Relaxed surfaces of Ti3Ge (Cmcm)

Miller indices refer to the conventional cell with roughly a = 3.2 Å, b = 10.3 Å, c = 8.2 Å. A slab's termination, or an adsorbate's site, needn't be the most stable one. Unless it was free, the lattice is the bulk crystal's, which may come from another functional.

A (130) slab (10 Ge and 30 Ti atoms), relaxed in r2SCAN:
40
Lattice="7.0681 0 0 0 8.014 0 0 0 25.533" pbc="T T F"
Ge 5.177 2.004 7.216
Ti 3.116 0.463 7.832
Ti 3.116 3.544 7.832
Ti 0.556 2.004 8.052
Ge 3.894 6.011 8.152
Ti 5.925 4.367 8.433
Ti 5.925 7.654 8.433
Ti 1.276 6.011 8.669
Ge 2.739 2.004 9.802
Ti 5.391 2.004 9.946
Ti 0.856 0.296 10.231
Ti 0.856 3.711 10.231
Ti 3.729 4.379 10.462
Ti 3.729 7.642 10.462
Ti 6.308 6.011 10.786
Ge 1.867 6.011 11.18
Ge 0.391 2.004 12.105
Ti 3.064 2.004 12.397
Ti 5.552 0.287 12.47
Ti 5.552 3.72 12.47
Ti 1.315 4.294 13.063
Ti 3.804 6.011 13.136
Ti 1.315 7.727 13.063
Ge 6.476 6.011 13.428
Ge 5.001 2.004 14.353
Ti 0.559 2.004 14.747
Ti 3.139 0.372 15.071
Ti 3.139 3.635 15.071
Ti 6.011 4.303 15.302
Ti 6.011 7.718 15.302
Ti 1.477 6.011 15.587
Ge 4.129 6.011 15.731
Ti 5.591 2.004 16.864
Ti 0.942 0.36 17.1
Ti 0.942 3.647 17.1
Ge 2.973 2.004 17.381
Ti 6.311 6.011 17.481
Ti 3.752 4.47 17.701
Ti 3.752 7.551 17.701
Ge 1.691 6.011 18.317

A (111) slab (8 Ge and 24 Ti atoms), relaxed in r2SCAN:
32
Lattice="5.2483 0 0 1.0677 8.6193 0 0 0 25.9265" pbc="T T F"
Ti 0.542 3.481 7.803
Ti 4.151 1.084 8.04
Ge 1.57 1.06 8.166
Ge 2.496 5.232 8.248
Ti 3.921 7.349 8.161
Ti 1.228 7.507 9.037
Ti 2.873 3.061 9.608
Ti 5.218 5.007 9.672
Ti 5.413 2.15 10.25
Ti 3.096 0.248 10.56
Ti 2.882 6.179 10.836
Ge 1.658 8.474 11.434
Ge 1.484 4.107 11.565
Ti 5.417 6.427 11.973
Ti 4.154 3.794 12.427
Ti 1.855 1.824 12.668
Ti 4.371 0.955 13.258
Ti 3.139 7.605 13.5
Ti 1.876 4.972 13.954
Ge 5.81 7.292 14.361
Ge 0.387 2.925 14.493
Ti 4.411 5.219 15.091
Ti 3.13 2.532 15.367
Ti 0.813 0.629 15.676
Ti 2.076 6.392 16.255
Ti 4.42 8.338 16.318
Ti 0.817 3.892 16.89
Ge 4.797 6.167 17.678
Ge 4.656 1.72 17.761
Ti 3.372 4.05 17.765
Ti 2.075 1.696 17.887
Ti 1.503 7.917 18.123

A (112) slab (10 Ge and 30 Ti atoms), relaxed in r2SCAN:
40
Lattice="5.2483 0 0 2.1353 10.2222 0 0 0 25.8122" pbc="T T F"
Ge 2.429 3.965 7.147
Ti 3.912 5.99 7.652
Ti 2.975 1.521 7.936
Ti 5.224 8.678 8.047
Ti 5.226 3.405 8.106
Ge 2.664 8.222 8.158
Ti 0.195 0.564 8.269
Ti 6.469 6.014 8.488
Ti 2.955 4.349 9.826
Ge 1.468 2.239 9.891
Ti 3.997 9.931 10.222
Ti 4.204 7.067 10.302
Ti 6.555 8.979 10.451
Ti 4.202 1.728 10.637
Ti 5.455 4.338 10.907
Ge 1.688 6.447 11.002
Ge 0.382 0.227 12.327
Ti 1.833 2.375 12.416
Ti 3.125 5.02 12.766
Ti 2.913 7.949 12.753
Ti 5.237 9.889 13.047
Ti 5.448 6.961 13.06
Ti 4.393 2.312 13.396
Ge 5.844 4.46 13.485
Ge 6.673 8.463 14.81
Ti 0.771 0.349 14.906
Ti 2.024 2.959 15.175
Ti 1.806 5.93 15.361
Ti 4.157 7.843 15.51
Ti 4.364 4.978 15.59
Ge 4.758 2.448 15.921
Ti 3.271 0.338 15.986
Ti 1.892 8.895 17.324
Ti 6.031 4.124 17.543
Ti 1 1.283 17.706
Ge 5.697 6.688 17.654
Ti 3.137 6.231 17.765
Ti 3.251 3.166 17.876
Ti 4.449 8.92 18.16
Ge 3.797 0.722 18.665

A (131) slab (10 Ge and 30 Ti atoms), relaxed in r2SCAN:
40
Lattice="7.0681 0 0 2.3783 8.3532 0 0 0 25.3937" pbc="T T F"
Ti 5.83 2.374 7.762
Ge 3.844 4.06 7.754
Ge 5.219 8.09 7.875
Ti 3.099 6.492 8.056
Ti 1.226 3.973 8.226
Ti 5.905 5.541 8.456
Ti 7.668 8.004 8.698
Ti 0.901 1.185 8.967
Ti 3.621 1.812 9.326
Ti 6.322 3.306 10.268
Ti 7.921 5.712 10.339
Ti 3.738 4.992 10.393
Ge 2.759 7.472 10.381
Ge 1.865 3.231 10.59
Ti 5.448 7.483 10.57
Ti 5.508 0.702 11.226
Ti 1.315 1.073 11.877
Ti 3.788 2.729 12.521
Ti 5.573 5.058 12.492
Ge 7.454 6.854 12.582
Ge 6.481 2.543 12.811
Ti 1.295 4.339 12.902
Ti 3.08 6.669 12.873
Ti 5.552 8.324 13.517
Ti 6.05 0.342 14.168
Ti 1.419 1.914 14.824
Ge 5.003 6.166 14.803
Ge 4.108 1.925 15.013
Ti 3.129 4.405 15
Ti 6.014 3.686 15.055
Ti 7.614 6.092 15.126
Ti 3.247 7.585 16.067
Ti 5.967 8.213 16.427
Ti 6.267 1.393 16.696
Ti 8.031 3.856 16.938
Ti 5.642 5.424 17.167
Ti 3.768 2.905 17.338
Ge 1.649 1.307 17.518
Ge 3.023 5.337 17.64
Ti 8.106 7.023 17.631
